Relaxed crystal structures

SrRu3B2 (P6/mmm), relaxed in r2SCAN:
{"group": "P6/mmm", "cell": {"a": 5.677, "c": 2.934}, "sites": [["Sr", "1a", 0, 0, 0], ["Ru", "3g", 0.5, 0, 0.5], ["B", "2c", "1/3", "2/3", 0]]}

SrRu3B2 (P6/mmm), no spin, relaxed in r2SCAN:
{"group": "P6/mmm", "cell": {"a": 5.651, "c": 2.943}, "sites": [["Sr", "1a", 0, 0, 0], ["Ru", "3g", 0.5, 0, 0.5], ["B", "2c", "1/3", "2/3", 0]]}

SrCo3B2 (P6/mmm), relaxed in r2SCAN:
{"group": "P6/mmm", "cell": {"a": 5.285, "c": 2.758}, "sites": [["Sr", "1a", 0, 0, 0], ["Co", "3g", 0.5, 0, 0.5], ["B", "2c", "1/3", "2/3", 0]]}

SrNi3B2 (P6/mmm), relaxed in r2SCAN:
{"group": "P6/mmm", "cell": {"a": 5.19, "c": 2.974}, "sites": [["Sr", "1a", 0, 0, 0], ["Ni", "3g", 0.5, 0, 0.5], ["B", "2c", "1/3", "2/3", 0]]}

LaCo3B2 (P6/mmm), no spin, relaxed in r2SCAN:
{"group": "P6/mmm", "cell": {"a": 5.152, "c": 2.944}, "sites": [["La", "1a", 0, 0, 0], ["Co", "3g", 0.5, 0, 0.5], ["B", "2c", "1/3", "2/3", 0]]}
